Relaxed structures: monolayer SnO on Zr(0001)

The learned potential PET-MAD placed the sheet on the contact. DFT then relaxed the sheet and the contact's outer planes.

The sheet on a slab of the contact (O18Sn18Zr56), relaxed in r2SCAN+rVV10:
92
Lattice="-11.2646 0 0 -3.7549 -11.2646 0 0 0 26.6658" pbc="T T F"
Zr -10.192 -9.655 7.02
Zr -4.559 -9.655 7.02
Zr -12.874 -8.046 7.02
Zr -7.241 -8.046 7.02
Zr -9.924 -6.437 7.02
Zr -4.291 -6.437 7.02
Zr -12.606 -4.828 7.02
Zr -6.973 -4.828 7.02
Zr -9.655 -3.218 7.02
Zr -4.023 -3.218 7.02
Zr -6.705 -1.609 7.02
Zr -1.073 -1.609 7.02
Zr -9.387 0 7.02
Zr -3.755 0 7.02
Zr -12.069 -9.655 9.433
Zr -6.437 -9.655 9.433
Zr -9.119 -8.046 9.433
Zr -3.487 -8.046 9.433
Zr -11.801 -6.437 9.433
Zr -6.169 -6.437 9.433
Zr -8.851 -4.828 9.433
Zr -3.218 -4.828 9.433
Zr -11.533 -3.218 9.433
Zr -5.901 -3.218 9.433
Zr -8.583 -1.609 9.433
Zr -2.95 -1.609 9.433
Zr -5.632 0 9.433
Zr 0 0 9.433
Zr -10.192 -9.655 12.08
Zr -4.559 -9.655 12.08
Zr -12.874 -8.046 12.08
Zr -7.241 -8.046 12.08
Zr -9.924 -6.437 12.08
Zr -4.291 -6.437 12.08
Zr -12.606 -4.828 12.08
Zr -6.973 -4.828 12.08
Zr -9.655 -3.218 12.08
Zr -4.023 -3.218 12.08
Zr -6.705 -1.609 12.08
Zr -1.073 -1.609 12.08
Zr -9.387 0 12.08
Zr -3.755 0 12.08
Zr -6.416 -9.885 14.497
Zr -3.455 -8.216 14.539
Zr -6.176 -6.703 14.503
Zr -3.165 -5.001 14.48
Zr -5.905 -3.47 14.549
Zr -2.875 -1.788 14.533
Zr -12.068 -9.833 14.57
Zr -9.136 -8.251 14.58
Zr -11.807 -6.589 14.564
Zr -8.816 -5.046 14.596
Zr -11.494 -3.369 14.575
Zr -8.539 -1.821 14.578
Zr -11.242 -0.164 14.585
Zr -5.638 -0.222 14.587
Sn -14.218 -9.562 17.196
Sn -10.319 -9.623 17.17
Sn -10.382 -5.841 17.173
Sn -6.637 -5.772 17.224
Sn -2.886 -5.814 17.229
Sn -6.568 -2.064 17.176
Sn -10.478 -2.032 17.191
Sn -6.641 -9.582 17.313
Sn -2.87 -2.056 17.359
O -12.251 -9.604 18.243
O -8.548 -2.027 18.238
O -10.352 -7.734 18.316
O -12.213 -5.873 18.35
O -10.429 -3.917 18.288
O -10.438 -0.153 18.306
O -6.598 -0.222 18.345
O -2.886 -7.697 18.361
O -8.564 -5.767 18.354
O -4.766 -5.804 18.426
O -6.646 -3.925 18.382
O -8.533 -9.587 18.471
O -4.754 -9.544 18.49
O -6.666 -7.655 18.457
O -2.847 -3.969 18.528
O -4.764 -2.087 18.506
O -0.969 -2.055 18.527
O -2.879 -0.18 18.625
Sn -12.237 -7.746 19.486
Sn -8.555 -3.885 19.485
Sn -8.517 -0.188 19.451
Sn -8.542 -7.676 19.574
Sn -4.766 -7.66 19.605
Sn -12.218 -3.979 19.597
Sn -4.768 -3.962 19.634
Sn -4.79 -0.2 19.663
Sn -0.974 -0.155 19.665

The sheet on a slab of the contact (O18Sn18Zr70), relaxed in r2SCAN+rVV10:
106
Lattice="-11.2646 0 0 -3.7549 -11.2646 0 0 0 29.2402" pbc="T T F"
Zr -12.069 -9.655 7.042
Zr -6.437 -9.655 7.042
Zr -9.119 -8.046 7.042
Zr -3.487 -8.046 7.042
Zr -11.801 -6.437 7.042
Zr -6.169 -6.437 7.042
Zr -8.851 -4.828 7.042
Zr -3.218 -4.828 7.042
Zr -11.533 -3.218 7.042
Zr -5.901 -3.218 7.042
Zr -8.583 -1.609 7.042
Zr -2.95 -1.609 7.042
Zr -5.632 0 7.042
Zr 0 0 7.042
Zr -10.192 -9.655 9.451
Zr -4.559 -9.655 9.451
Zr -12.874 -8.046 9.451
Zr -7.241 -8.046 9.451
Zr -9.924 -6.437 9.451
Zr -4.291 -6.437 9.451
Zr -12.606 -4.828 9.451
Zr -6.973 -4.828 9.451
Zr -9.655 -3.218 9.451
Zr -4.023 -3.218 9.451
Zr -6.705 -1.609 9.451
Zr -1.073 -1.609 9.451
Zr -9.387 0 9.451
Zr -3.755 0 9.451
Zr -12.069 -9.655 12.078
Zr -6.437 -9.655 12.078
Zr -9.119 -8.046 12.078
Zr -3.487 -8.046 12.078
Zr -11.801 -6.437 12.078
Zr -6.169 -6.437 12.078
Zr -8.851 -4.828 12.078
Zr -3.218 -4.828 12.078
Zr -11.533 -3.218 12.078
Zr -5.901 -3.218 12.078
Zr -8.583 -1.609 12.078
Zr -2.95 -1.609 12.078
Zr -5.632 0 12.078
Zr 0 0 12.078
Zr -10.192 -9.655 14.638
Zr -4.559 -9.655 14.638
Zr -12.874 -8.046 14.638
Zr -7.241 -8.046 14.638
Zr -9.924 -6.437 14.638
Zr -4.291 -6.437 14.638
Zr -12.606 -4.828 14.638
Zr -6.973 -4.828 14.638
Zr -9.655 -3.218 14.638
Zr -4.023 -3.218 14.638
Zr -6.705 -1.609 14.638
Zr -1.073 -1.609 14.638
Zr -9.387 0 14.638
Zr -3.755 0 14.638
Zr -12.046 -9.839 17.046
Zr -6.434 -9.805 17.148
Zr -9.087 -8.168 17.12
Zr -11.807 -6.661 17.077
Zr -6.178 -6.56 17.143
Zr -8.812 -4.954 17.054
Zr -11.553 -3.435 17.128
Zr -8.506 -1.738 17.079
Zr -3.506 -8.222 17.16
Zr -3.197 -5.007 17.166
Zr -5.875 -3.337 17.153
Zr -2.921 -1.785 17.157
Zr -11.277 -0.197 17.168
Zr -5.617 -0.122 17.167
Sn -4.704 -9.603 19.746
Sn -4.751 -5.824 19.744
Sn -8.573 -9.552 19.77
Sn -8.512 -5.81 19.794
Sn -12.278 -5.743 19.793
Sn -4.834 -2.018 19.768
Sn -0.947 -2.044 19.754
Sn -12.284 -9.551 19.859
Sn -8.51 -2.04 19.895
O -6.621 -9.588 20.835
O -2.916 -2.013 20.829
O -8.516 -7.685 20.926
O -4.727 -7.713 20.898
O -6.588 -5.853 20.922
O -2.935 -5.75 20.93
O -4.799 -3.899 20.87
O -0.971 -0.206 20.929
O -4.804 -0.138 20.887
O -14.172 -9.565 21.027
O -10.39 -9.526 21.036
O -12.302 -7.634 21.02
O -10.394 -5.791 20.982
O -12.28 -3.909 20.965
O -8.483 -3.957 21.061
O -10.391 -2.07 21.065
O -6.613 -2.036 21.073
O -8.516 -0.153 21.155
Sn -2.885 -0.173 22.041
Sn -6.607 -7.722 22.067
Sn -2.91 -7.662 22.144
Sn -2.926 -3.874 22.07
Sn -10.404 -7.646 22.163
Sn -6.599 -3.954 22.155
Sn -10.391 -3.946 22.191
Sn -10.413 -0.18 22.22
Sn -6.623 -0.136 22.215
